Relaxed structures from a DFT study of these cases:
- SnCl4 adsorbed on amorphous Si3N4 with 4.3 NH2 and 4.3 NH per nm²
- the reaction N-H* + SnCl4 → N-SnCl3* + HCl on amorphous Si3N4 with 4.3 NH2 and 4.3 NH per nm²

They can include metastable forms and reference structures, such as a clean host or a free molecule. Learned potentials proposed many of the starting structures, and made any amorphous part.

A slab (Cl4H28N46Si31Sn), relaxed in r2SCAN+rVV10 with the first 39 atoms held:
110
Lattice="10.7284 0 0 0.5929 10.8538 0 0 0 27.5" pbc="T T F"
H 2.188 4.547 6
H 5.754 2.33 6.18
H 10.494 4.26 6.169
H 3.997 7.335 6.398
H 6.981 8.052 6.418
H 3.483 2.948 6.589
H 6.258 10.457 6.727
H 5.228 4.858 6.786
Si 1.007 4.578 6.898
H 1.956 8.568 7.009
H 10.335 1.802 7.178
N 3.734 6.919 7.282
Si 5.192 1.868 7.478
N 3.711 2.662 7.536
N 8.811 6.255 7.483
H 2.967 10.382 7.474
N 5.474 0.144 7.553
H 8.732 0.884 7.606
H 11.187 8.916 7.608
N 0.959 6.191 7.706
Si 7.428 7.49 7.714
N 8.138 0.096 7.828
Si 4.791 5.75 7.882
Si 2.231 7.385 7.867
N 10.335 8.554 8.019
N 1.193 3.546 8.276
Si 10.277 6.88 8.401
N 3.258 10.443 8.433
Si 10.619 2.415 8.501
N 6.178 6.616 8.522
Si 6.696 0.455 8.708
N 6.376 2.136 8.84
Si 2.89 3.427 8.774
Si 9.291 9.658 8.783
Si 8.696 4.95 8.914
N 7.897 8.588 8.904
N 9.094 3.269 8.985
N 3.942 4.813 9.137
N 2.371 7.853 9.543
Si 2.254 0.794 9.617
N 0.532 1.137 9.572
Si 3.483 9.263 9.633
Si 7.496 3.029 9.846
N 9.813 5.949 9.787
N 7.271 4.741 9.882
N 3.073 2.259 9.995
N 4.979 8.638 9.993
Si 6.637 8.928 10.035
Si 6.434 6.207 10.22
N 7.108 10.536 10.344
N 9.651 10.502 10.329
Si 3.935 5.097 10.82
N 3.401 10.557 10.816
Si 10.516 0.279 10.92
Si 1.965 7.063 11.083
N 7.024 7.614 11.102
N 5.017 6.289 11.24
N 2.307 5.348 11.274
N 7.789 2.462 11.469
Si 10.01 5.754 11.457
Si 8.422 10.332 11.524
Si 3.657 2.451 11.615
N 4.638 3.793 11.595
Si 4.715 7.948 11.609
N 11.111 7.05 11.748
N 0.936 9.699 11.693
N 10.526 4.151 11.923
N 3.03 8 12.089
N 4.734 1.268 12.234
N 10.479 1.374 12.284
Si 9.419 2.781 12.328
Si 4.371 10.71 12.27
Si 1.467 4.278 12.379
N 8.643 5.999 12.44
Si 10.623 8.54 12.416
N 8.963 8.855 12.402
H 5.118 3.997 12.469
Si 6.444 1.776 12.556
N 2.227 2.715 12.575
Si 7.885 7.51 12.566
N 5.251 9.285 12.585
Si 2.191 9.347 12.82
N 7.374 0.384 12.908
Si 1.269 1.421 13.25
H 8.655 5.432 13.281
N 2.925 10.831 13.325
H 5.703 9.114 13.481
H 7.825 10.663 13.728
N 6.162 2.885 13.822
N 8.966 3.18 13.941
N 0.951 8.581 13.918
N 1.673 5.049 14.001
N 7.003 7.661 14.03
H 6.904 3.465 14.186
H 2.684 5.036 14.167
H 6.238 7.022 14.219
H 8.559 2.437 14.495
H 5.406 2.729 14.47
H 9.694 3.623 14.487
H 0.648 9.268 14.616
H 1.315 4.388 14.7
N 0.814 1.899 14.832
H 7.589 7.702 14.857
Cl 3.782 7.278 15.105
H 10.689 1.524 15.219
Cl 9.768 6.421 15.426
Sn 1.397 6.954 15.444
H 1.54 1.836 15.536
Cl 1.169 8.773 16.986
Cl 1.83 5.238 17.064

A slab (Cl4H28N46Si31Sn), relaxed in r2SCAN+rVV10 with the first 39 atoms held:
110
Lattice="10.7284 0 0 0.5929 10.8538 0 0 0 27.5" pbc="T T F"
H 2.188 4.547 6
H 5.754 2.33 6.18
H 10.494 4.26 6.169
H 3.997 7.335 6.398
H 6.981 8.052 6.418
H 3.483 2.948 6.589
H 6.258 10.457 6.727
H 5.228 4.858 6.786
Si 1.007 4.578 6.898
H 1.956 8.568 7.009
H 10.335 1.802 7.178
N 3.734 6.919 7.282
Si 5.192 1.868 7.478
N 3.711 2.662 7.536
N 8.811 6.255 7.483
H 2.967 10.382 7.474
N 5.474 0.144 7.553
H 8.732 0.884 7.606
H 11.187 8.916 7.608
N 0.959 6.191 7.706
Si 7.428 7.49 7.714
N 8.138 0.096 7.828
Si 4.791 5.75 7.882
Si 2.231 7.385 7.867
N 10.335 8.554 8.019
N 1.193 3.546 8.276
Si 10.277 6.88 8.401
N 3.258 10.443 8.433
Si 10.619 2.415 8.501
N 6.178 6.616 8.522
Si 6.696 0.455 8.708
N 6.376 2.136 8.84
Si 2.89 3.427 8.774
Si 9.291 9.658 8.783
Si 8.696 4.95 8.914
N 7.897 8.588 8.904
N 9.094 3.269 8.985
N 3.942 4.813 9.137
N 2.371 7.853 9.543
Si 2.265 0.791 9.617
N 0.541 1.134 9.552
Si 3.5 9.252 9.615
Si 7.497 3.035 9.842
N 9.798 5.976 9.792
N 7.274 4.745 9.884
N 3.053 2.271 10.018
N 4.988 8.613 9.986
Si 6.642 8.917 10.04
Si 6.429 6.203 10.22
N 7.096 10.534 10.334
N 9.64 10.522 10.309
Si 3.916 5.089 10.83
N 3.447 10.543 10.791
Si 10.512 0.284 10.879
Si 1.974 7.049 11.101
N 7.027 7.599 11.12
N 5.014 6.275 11.24
N 2.291 5.33 11.306
N 7.791 2.499 11.47
Si 10.02 5.761 11.454
Si 8.41 10.339 11.504
Si 3.633 2.456 11.649
N 4.614 3.795 11.626
Si 4.734 7.936 11.611
N 0.971 9.705 11.606
N 10.503 4.132 11.824
N 0.392 7.065 11.781
N 3.05 7.978 12.122
N 4.746 1.285 12.226
Si 4.421 10.71 12.233
N 10.476 1.364 12.255
Si 9.427 2.785 12.292
Si 1.412 4.253 12.431
Si 10.638 8.599 12.383
N 8.977 8.874 12.352
Si 6.452 1.787 12.545
H 5.088 4.009 12.501
N 8.708 6.035 12.513
N 2.201 2.702 12.642
Si 7.92 7.535 12.579
N 5.27 9.276 12.575
Si 2.215 9.373 12.756
N 7.316 0.36 12.855
Si 1.265 1.342 13.205
N 2.967 10.843 13.241
H 8.608 5.376 13.276
H 5.765 9.128 13.449
H 7.566 0.01 13.772
N 6.218 2.891 13.829
N 9.091 3.166 13.949
N 0.93 8.789 13.885
N 1.255 4.814 14.053
N 7.105 7.716 14.076
H 7.017 3.394 14.19
H 0.702 5.634 14.263
H 1.148 7.903 14.34
H 9.859 3.653 14.404
H 8.746 2.422 14.548
H 5.555 2.645 14.549
H 6.575 6.955 14.476
H 2.058 4.788 14.666
H 7.618 8.199 14.805
N 0.776 1.194 14.907
H 10.718 1.749 15.23
H 1.555 1.377 15.537
Cl 9.263 10.65 15.615
Sn 0.823 9.867 15.904
Cl 3.146 9.23 15.982
Cl 10.764 7.728 16.669
Cl 0.406 0.263 17.91

A slab (Cl4H28N46Si31Sn), relaxed in r2SCAN+rVV10 with the first 39 atoms held:
110
Lattice="10.7284 0 0 0.5929 10.8538 0 0 0 27.5" pbc="T T F"
H 2.188 4.547 6
H 5.754 2.33 6.18
H 10.494 4.26 6.169
H 3.997 7.335 6.398
H 6.981 8.052 6.418
H 3.483 2.948 6.589
H 6.258 10.457 6.727
H 5.228 4.858 6.786
Si 1.007 4.578 6.898
H 1.956 8.568 7.009
H 10.335 1.802 7.178
N 3.734 6.919 7.282
Si 5.192 1.868 7.478
N 3.711 2.662 7.536
N 8.811 6.255 7.483
H 2.967 10.382 7.474
N 5.474 0.144 7.553
H 8.732 0.884 7.606
H 11.187 8.916 7.608
N 0.959 6.191 7.706
Si 7.428 7.49 7.714
N 8.138 0.096 7.828
Si 4.791 5.75 7.882
Si 2.231 7.385 7.867
N 10.335 8.554 8.019
N 1.193 3.546 8.276
Si 10.277 6.88 8.401
N 3.258 10.443 8.433
Si 10.619 2.415 8.501
N 6.178 6.616 8.522
Si 6.696 0.455 8.708
N 6.376 2.136 8.84
Si 2.89 3.427 8.774
Si 9.291 9.658 8.783
Si 8.696 4.95 8.914
N 7.897 8.588 8.904
N 9.094 3.269 8.985
N 3.942 4.813 9.137
N 2.371 7.853 9.543
Si 2.255 0.791 9.621
N 0.534 1.137 9.565
Si 3.489 9.259 9.628
Si 7.493 3.033 9.843
N 9.802 5.95 9.786
N 7.273 4.745 9.886
N 3.074 2.254 9.993
N 4.984 8.631 9.996
Si 6.641 8.923 10.04
Si 6.43 6.204 10.22
N 7.101 10.537 10.34
N 9.646 10.513 10.32
Si 3.93 5.088 10.823
N 3.401 10.546 10.823
Si 10.506 0.3 10.908
Si 1.973 7.049 11.074
N 7.021 7.606 11.12
N 5.017 6.279 11.243
N 2.306 5.339 11.279
N 7.775 2.48 11.466
Si 10.027 5.751 11.455
Si 8.412 10.346 11.514
Si 3.643 2.451 11.621
N 4.638 3.784 11.593
Si 4.729 7.941 11.612
N 11.101 7.087 11.673
N 0.937 9.723 11.677
N 10.52 4.136 11.886
N 3.041 7.98 12.105
N 4.723 1.269 12.24
N 10.466 1.379 12.274
Si 9.411 2.789 12.307
Si 4.37 10.709 12.283
Si 1.456 4.284 12.42
Si 10.611 8.566 12.352
N 8.959 8.873 12.37
H 5.098 3.994 12.477
N 8.712 6.038 12.51
Si 6.433 1.78 12.551
N 2.219 2.709 12.577
Si 7.909 7.526 12.578
N 5.237 9.276 12.602
Si 2.193 9.353 12.777
N 7.335 0.374 12.881
Si 1.253 1.429 13.246
H 8.651 5.395 13.292
N 2.907 10.822 13.334
H 5.757 9.121 13.462
N 6.168 2.883 13.829
H 8.046 10.783 13.78
N 8.975 3.177 13.94
N 1.478 5.175 13.901
N 0.956 8.514 13.858
H 1.237 7.526 13.953
N 7.078 7.699 14.071
H 6.927 3.432 14.205
H 2.38 5.54 14.19
H 8.562 2.397 14.444
H 6.506 6.945 14.427
H 5.434 2.691 14.493
H 9.815 3.411 14.462
H 1.041 4.756 14.712
N 0.78 1.911 14.82
H 7.629 8.089 14.828
H 10.739 1.395 15.236
H 1.534 1.936 15.496
Cl 9.663 10.376 15.55
Cl 2.968 7.746 15.981
Sn 0.844 8.914 15.964
Cl 10.266 7.144 16.748
Cl 1.663 10.476 17.501

A slab (Cl4H28N46Si31Sn), relaxed in r2SCAN+rVV10 with the first 39 atoms held:
110
Lattice="10.7284 0 0 0.5929 10.8538 0 0 0 27.5" pbc="T T F"
H 2.188 4.547 6
H 5.754 2.33 6.18
H 10.494 4.26 6.169
H 3.997 7.335 6.398
H 6.981 8.052 6.418
H 3.483 2.948 6.589
H 6.258 10.457 6.727
H 5.228 4.858 6.786
Si 1.007 4.578 6.898
H 1.956 8.568 7.009
H 10.335 1.802 7.178
N 3.734 6.919 7.282
Si 5.192 1.868 7.478
N 3.711 2.662 7.536
N 8.811 6.255 7.483
H 2.967 10.382 7.474
N 5.474 0.144 7.553
H 8.732 0.884 7.606
H 11.187 8.916 7.608
N 0.959 6.191 7.706
Si 7.428 7.49 7.714
N 8.138 0.096 7.828
Si 4.791 5.75 7.882
Si 2.231 7.385 7.867
N 10.335 8.554 8.019
N 1.193 3.546 8.276
Si 10.277 6.88 8.401
N 3.258 10.443 8.433
Si 10.619 2.415 8.501
N 6.178 6.616 8.522
Si 6.696 0.455 8.708
N 6.376 2.136 8.84
Si 2.89 3.427 8.774
Si 9.291 9.658 8.783
Si 8.696 4.95 8.914
N 7.897 8.588 8.904
N 9.094 3.269 8.985
N 3.942 4.813 9.137
N 2.371 7.853 9.543
Si 2.261 0.794 9.618
N 0.541 1.137 9.558
Si 3.492 9.263 9.631
Si 7.493 3.032 9.844
N 9.804 5.961 9.786
N 7.278 4.745 9.895
N 3.063 2.27 10.01
N 4.982 8.625 10.003
Si 6.64 8.917 10.046
Si 6.428 6.207 10.218
N 7.104 10.532 10.341
N 9.647 10.526 10.312
Si 3.938 5.092 10.822
N 3.431 10.56 10.805
Si 10.529 0.266 10.897
Si 1.969 7.088 11.096
N 7.039 7.591 11.11
N 5.012 6.29 11.233
N 2.316 5.353 11.301
Si 10.023 5.759 11.447
N 7.783 2.468 11.467
Si 8.426 10.335 11.508
Si 3.669 2.453 11.625
N 4.666 3.786 11.585
Si 4.703 7.945 11.626
N 0.97 9.678 11.605
N 10.52 4.116 11.826
N 0.388 7.053 11.761
N 3.031 8.002 12.139
N 4.739 1.265 12.236
N 10.496 1.368 12.26
Si 9.414 2.759 12.291
Si 1.444 4.238 12.314
Si 4.378 10.705 12.265
Si 10.639 8.584 12.427
N 8.969 8.862 12.358
H 5.032 4.055 12.494
N 8.738 6.035 12.534
Si 6.446 1.771 12.559
N 2.243 2.74 12.619
Si 7.917 7.521 12.566
N 5.256 9.278 12.594
Si 2.145 9.379 12.848
N 7.379 0.379 12.887
Si 1.27 1.409 13.244
H 8.568 5.31 13.226
N 2.941 10.849 13.305
H 5.785 9.131 13.449
H 1.342 6.147 13.666
H 7.903 10.695 13.739
N 6.204 2.786 13.903
N 8.999 3.227 13.903
N 1.289 5.155 13.933
N 0.861 8.819 13.87
H 6.749 3.605 14.114
N 7.065 7.702 14.053
H 0.335 5.031 14.281
H 6.356 7.027 14.319
H 8.342 2.625 14.387
H 5.318 2.787 14.385
Cl 4.391 5.561 14.437
H 9.826 3.273 14.495
H 0.931 8.291 14.727
N 0.755 1.861 14.81
H 7.652 7.889 14.856
H 10.689 1.353 15.176
H 1.477 1.884 15.522
Sn 2.435 5.047 15.772
Cl 3.482 3.098 16.559
Cl 2.547 7.177 16.745
Cl 0.352 4.568 16.851

A slab (Cl4H28N46Si31Sn), relaxed in r2SCAN+rVV10 with the first 39 atoms held:
110
Lattice="10.7284 0 0 0.5929 10.8538 0 0 0 27.5" pbc="T T F"
H 2.188 4.547 6
H 5.754 2.33 6.18
H 10.494 4.26 6.169
H 3.997 7.335 6.398
H 6.981 8.052 6.418
H 3.483 2.948 6.589
H 6.258 10.457 6.727
H 5.228 4.858 6.786
Si 1.007 4.578 6.898
H 1.956 8.568 7.009
H 10.335 1.802 7.178
N 3.734 6.919 7.282
Si 5.192 1.868 7.478
N 3.711 2.662 7.536
N 8.811 6.255 7.483
H 2.967 10.382 7.474
N 5.474 0.144 7.553
H 8.732 0.884 7.606
H 11.187 8.916 7.608
N 0.959 6.191 7.706
Si 7.428 7.49 7.714
N 8.138 0.096 7.828
Si 4.791 5.75 7.882
Si 2.231 7.385 7.867
N 10.335 8.554 8.019
N 1.193 3.546 8.276
Si 10.277 6.88 8.401
N 3.258 10.443 8.433
Si 10.619 2.415 8.501
N 6.178 6.616 8.522
Si 6.696 0.455 8.708
N 6.376 2.136 8.84
Si 2.89 3.427 8.774
Si 9.291 9.658 8.783
Si 8.696 4.95 8.914
N 7.897 8.588 8.904
N 9.094 3.269 8.985
N 3.942 4.813 9.137
N 2.371 7.853 9.543
Si 2.255 0.795 9.617
N 0.532 1.132 9.563
Si 3.483 9.264 9.631
Si 7.497 3.029 9.848
N 9.812 5.951 9.787
N 7.271 4.741 9.88
N 3.069 2.263 10.001
N 4.978 8.636 9.99
Si 6.636 8.929 10.034
Si 6.433 6.205 10.219
N 7.108 10.537 10.344
N 9.652 10.498 10.327
Si 3.928 5.096 10.821
N 3.404 10.557 10.815
Si 10.516 0.282 10.915
Si 1.961 7.062 11.081
N 7.023 7.613 11.098
N 5.015 6.286 11.238
N 2.297 5.345 11.266
N 7.789 2.47 11.473
Si 10.007 5.761 11.455
Si 8.422 10.337 11.524
Si 3.637 2.45 11.633
N 4.611 3.797 11.618
Si 4.714 7.946 11.606
N 0.938 9.706 11.702
N 11.107 7.057 11.751
N 10.517 4.163 11.931
N 3.03 7.992 12.091
N 4.732 1.273 12.24
N 10.475 1.381 12.263
Si 9.43 2.779 12.332
Si 4.378 10.708 12.267
Si 1.461 4.272 12.375
N 8.633 6.005 12.434
Si 10.621 8.548 12.419
N 8.96 8.862 12.404
H 5.105 4.002 12.484
Si 6.446 1.782 12.558
N 2.193 2.701 12.584
Si 7.88 7.519 12.562
N 5.257 9.28 12.578
Si 2.194 9.339 12.825
N 7.375 0.39 12.907
Si 1.254 1.374 13.268
H 8.682 5.488 13.302
N 2.943 10.816 13.326
H 5.701 9.109 13.477
H 7.84 10.675 13.733
N 6.171 2.893 13.826
N 0.945 8.582 13.926
N 9.058 3.122 13.972
N 1.7 5.059 13.988
N 7.004 7.661 14.031
H 2.718 5.088 14.109
H 6.935 3.431 14.204
H 6.249 7.012 14.226
H 5.429 2.722 14.488
H 9.486 3.887 14.475
H 8.673 2.419 14.585
H 0.65 9.29 14.61
H 1.407 4.403 14.719
N 0.79 1.527 14.886
H 7.589 7.72 14.856
Cl 3.77 7.321 15.13
H 10.735 2.062 15.214
Cl 9.761 6.347 15.411
Sn 1.389 6.955 15.442
H 1.398 1.208 15.623
Cl 1.821 5.222 17.049
Cl 1.098 8.729 17.014

A slab (Cl4H28N46Si31Sn), relaxed in r2SCAN+rVV10 with the first 39 atoms held:
110
Lattice="10.7284 0 0 0.5929 10.8538 0 0 0 27.5" pbc="T T F"
H 2.188 4.547 6
H 5.754 2.33 6.18
H 10.494 4.26 6.169
H 3.997 7.335 6.398
H 6.981 8.052 6.418
H 3.483 2.948 6.589
H 6.258 10.457 6.727
H 5.228 4.858 6.786
Si 1.007 4.578 6.898
H 1.956 8.568 7.009
H 10.335 1.802 7.178
N 3.734 6.919 7.282
Si 5.192 1.868 7.478
N 3.711 2.662 7.536
N 8.811 6.255 7.483
H 2.967 10.382 7.474
N 5.474 0.144 7.553
H 8.732 0.884 7.606
H 11.187 8.916 7.608
N 0.959 6.191 7.706
Si 7.428 7.49 7.714
N 8.138 0.096 7.828
Si 4.791 5.75 7.882
Si 2.231 7.385 7.867
N 10.335 8.554 8.019
N 1.193 3.546 8.276
Si 10.277 6.88 8.401
N 3.258 10.443 8.433
Si 10.619 2.415 8.501
N 6.178 6.616 8.522
Si 6.696 0.455 8.708
N 6.376 2.136 8.84
Si 2.89 3.427 8.774
Si 9.291 9.658 8.783
Si 8.696 4.95 8.914
N 7.897 8.588 8.904
N 9.094 3.269 8.985
N 3.942 4.813 9.137
N 2.371 7.853 9.543
Si 2.263 0.793 9.615
N 0.543 1.142 9.561
Si 3.489 9.262 9.632
Si 7.494 3.03 9.841
N 9.806 5.962 9.787
N 7.278 4.744 9.896
N 3.074 2.263 9.997
N 4.981 8.627 10.007
Si 6.639 8.916 10.045
Si 6.427 6.206 10.217
N 7.106 10.531 10.34
N 9.65 10.53 10.31
Si 3.941 5.093 10.821
N 3.431 10.562 10.806
Si 10.535 0.261 10.895
Si 1.968 7.092 11.114
N 7.035 7.59 11.108
N 5.011 6.291 11.235
N 2.323 5.359 11.317
Si 10.026 5.761 11.448
N 7.792 2.458 11.459
Si 8.429 10.332 11.502
Si 3.685 2.447 11.604
N 4.683 3.779 11.559
Si 4.703 7.947 11.63
N 0.981 9.669 11.583
N 10.524 4.116 11.821
N 0.389 7.048 11.777
N 4.748 1.261 12.229
N 3.032 8.005 12.156
N 10.505 1.364 12.266
Si 9.422 2.757 12.278
Si 1.456 4.238 12.313
N 8.965 8.857 12.343
Si 4.38 10.705 12.264
Si 10.636 8.589 12.42
H 5.07 4.037 12.461
N 8.736 6.032 12.53
Si 6.455 1.759 12.552
N 2.257 2.731 12.582
Si 7.914 7.518 12.563
N 5.262 9.281 12.596
N 7.396 0.377 12.888
Si 2.137 9.386 12.856
Si 1.288 1.419 13.225
H 8.544 5.305 13.212
N 2.348 0.003 13.309
H 5.766 9.131 13.466
H 7.895 10.678 13.728
N 6.205 2.77 13.898
N 8.976 3.208 13.889
N 0.83 8.875 13.86
N 1.253 4.887 14.034
H 6.79 3.549 14.149
H 0.396 5.443 14.068
N 7.062 7.692 14.052
H 5.3 2.809 14.337
H 6.337 7.026 14.299
H 8.396 2.539 14.383
Cl 4.449 5.401 14.43
H 9.782 3.379 14.478
H 1.027 4.019 14.559
H 0.821 8.393 14.745
N 0.833 1.95 14.813
H 7.658 7.834 14.858
H 10.781 1.446 15.219
H 1.598 1.91 15.479
Sn 2.418 5.917 15.59
Cl 3.269 8.053 16.078
Cl 10.932 6.575 16.321
Cl 2.692 4.243 17.192

A slab (H28N46Si31), relaxed in r2SCAN+rVV10 with the first 39 atoms held:
105
Lattice="10.7284 0 0 0.5929 10.8538 0 0 0 27.5" pbc="T T F"
H 2.188 4.547 6
H 5.754 2.33 6.18
H 10.494 4.26 6.169
H 3.997 7.335 6.398
H 6.981 8.052 6.418
H 3.483 2.948 6.589
H 6.258 10.457 6.727
H 5.228 4.858 6.786
Si 1.007 4.578 6.898
H 1.956 8.568 7.009
H 10.335 1.802 7.178
N 3.734 6.919 7.282
Si 5.192 1.868 7.478
N 3.711 2.662 7.536
N 8.811 6.255 7.483
H 2.967 10.382 7.474
N 5.474 0.144 7.553
H 8.732 0.884 7.606
H 11.187 8.916 7.608
N 0.959 6.191 7.706
Si 7.428 7.49 7.714
N 8.138 0.096 7.828
Si 4.791 5.75 7.882
Si 2.231 7.385 7.867
N 10.335 8.554 8.019
N 1.193 3.546 8.276
Si 10.277 6.88 8.401
N 3.258 10.443 8.433
Si 10.619 2.415 8.501
N 6.178 6.616 8.522
Si 6.696 0.455 8.708
N 6.376 2.136 8.84
Si 2.89 3.427 8.774
Si 9.291 9.658 8.783
Si 8.696 4.95 8.914
N 7.897 8.588 8.904
N 9.094 3.269 8.985
N 3.942 4.813 9.137
N 2.371 7.853 9.543
Si 2.259 0.795 9.616
N 0.537 1.136 9.561
Si 3.483 9.261 9.631
Si 7.496 3.029 9.837
N 9.803 5.956 9.785
N 7.273 4.74 9.892
N 3.074 2.262 9.998
N 4.979 8.628 10.002
Si 6.638 8.917 10.039
Si 6.426 6.2 10.216
N 7.099 10.531 10.345
N 9.641 10.514 10.319
Si 3.915 5.101 10.822
N 3.422 10.561 10.81
Si 10.526 0.258 10.894
Si 1.959 7.069 11.092
N 7.044 7.591 11.097
N 5.015 6.284 11.249
N 2.288 5.348 11.261
Si 10.043 5.744 11.449
N 7.784 2.458 11.458
Si 8.42 10.343 11.514
Si 3.643 2.449 11.626
N 4.624 3.793 11.6
Si 4.694 7.944 11.614
N 0.967 9.671 11.599
N 11.105 7.068 11.735
N 10.532 4.113 11.834
N 3.03 7.992 12.132
N 4.729 1.269 12.247
N 10.471 1.348 12.269
Si 9.433 2.777 12.271
Si 4.368 10.704 12.267
Si 1.47 4.273 12.408
Si 10.63 8.572 12.424
N 8.954 8.872 12.4
Si 6.44 1.779 12.543
H 5.066 4.035 12.479
N 8.731 6.027 12.512
Si 7.917 7.508 12.546
N 2.214 2.693 12.587
N 5.255 9.276 12.591
Si 2.141 9.352 12.84
N 7.377 0.395 12.903
Si 1.258 1.396 13.224
H 8.598 5.33 13.236
N 2.926 10.822 13.326
H 5.75 9.119 13.462
H 7.807 10.664 13.71
N 6.19 2.846 13.854
N 9 3.215 13.899
N 1.623 5.012 13.946
N 0.897 8.671 13.876
N 7.017 7.621 14.032
H 1.406 5.994 14.065
H 6.876 3.513 14.167
H 6.327 6.898 14.2
H 8.537 2.483 14.425
H 5.327 2.838 14.37
H 9.832 3.483 14.415
H 0.629 9.126 14.735
N 0.763 1.804 14.834
H 1.407 4.468 14.767
H 7.603 7.695 14.854
H 10.626 1.379 15.136
H 1.473 1.625 15.532

A slab (H28N46Si31), relaxed in r2SCAN+rVV10 with the first 39 atoms held:
105
Lattice="10.7284 0 0 0.5929 10.8538 0 0 0 27.5" pbc="T T F"
H 2.188 4.547 6
H 5.754 2.33 6.18
H 10.494 4.26 6.169
H 3.997 7.335 6.398
H 6.981 8.052 6.418
H 3.483 2.948 6.589
H 6.258 10.457 6.727
H 5.228 4.858 6.786
Si 1.007 4.578 6.898
H 1.956 8.568 7.009
H 10.335 1.802 7.178
N 3.734 6.919 7.282
Si 5.192 1.868 7.478
N 3.711 2.662 7.536
N 8.811 6.255 7.483
H 2.967 10.382 7.474
N 5.474 0.144 7.553
H 8.732 0.884 7.606
H 11.187 8.916 7.608
N 0.959 6.191 7.706
Si 7.428 7.49 7.714
N 8.138 0.096 7.828
Si 4.791 5.75 7.882
Si 2.231 7.385 7.867
N 10.335 8.554 8.019
N 1.193 3.546 8.276
Si 10.277 6.88 8.401
N 3.258 10.443 8.433
Si 10.619 2.415 8.501
N 6.178 6.616 8.522
Si 6.696 0.455 8.708
N 6.376 2.136 8.84
Si 2.89 3.427 8.774
Si 9.291 9.658 8.783
Si 8.696 4.95 8.914
N 7.897 8.588 8.904
N 9.094 3.269 8.985
N 3.942 4.813 9.137
N 2.371 7.853 9.543
Si 2.26 0.795 9.617
N 0.538 1.134 9.559
Si 3.486 9.261 9.627
Si 7.498 3.028 9.837
N 9.799 5.965 9.785
N 7.273 4.739 9.89
N 3.068 2.265 10.005
N 4.979 8.624 9.999
Si 6.639 8.916 10.039
Si 6.424 6.198 10.215
N 7.101 10.53 10.345
N 9.644 10.518 10.316
Si 3.917 5.096 10.823
N 3.429 10.558 10.806
Si 10.524 0.267 10.897
Si 1.963 7.066 11.1
N 7.039 7.587 11.095
N 5.013 6.282 11.248
N 2.291 5.343 11.268
Si 10.037 5.743 11.444
N 7.791 2.458 11.457
Si 8.424 10.338 11.511
Si 3.646 2.45 11.633
N 4.625 3.793 11.604
Si 4.701 7.942 11.613
N 0.965 9.681 11.612
N 10.529 4.111 11.801
N 11.11 7.052 11.76
N 3.034 7.987 12.146
N 4.741 1.271 12.245
N 10.481 1.356 12.267
Si 9.441 2.778 12.272
Si 4.382 10.704 12.259
Si 1.448 4.26 12.395
Si 10.636 8.574 12.423
N 8.957 8.862 12.376
Si 6.454 1.777 12.538
H 5.098 4.015 12.475
N 8.721 6.015 12.501
Si 7.921 7.504 12.539
N 2.22 2.701 12.609
N 5.268 9.275 12.582
Si 2.146 9.365 12.839
N 7.386 0.391 12.9
Si 1.264 1.387 13.238
H 8.607 5.332 13.242
N 2.952 10.826 13.313
H 5.753 9.111 13.458
H 7.841 10.667 13.717
N 6.21 2.891 13.816
N 9.043 3.23 13.906
N 0.86 8.811 13.875
N 1.415 4.966 13.971
H 1.511 5.969 14.032
N 7.038 7.623 14.034
H 6.981 3.434 14.177
H 6.425 6.846 14.253
H 9.881 3.576 14.369
H 8.688 2.464 14.467
H 5.456 2.742 14.467
H 0.951 8.144 14.627
H 1.947 4.502 14.69
N 0.762 1.744 14.849
H 7.631 7.792 14.837
H 10.676 1.217 15.138
H 1.491 1.575 15.531
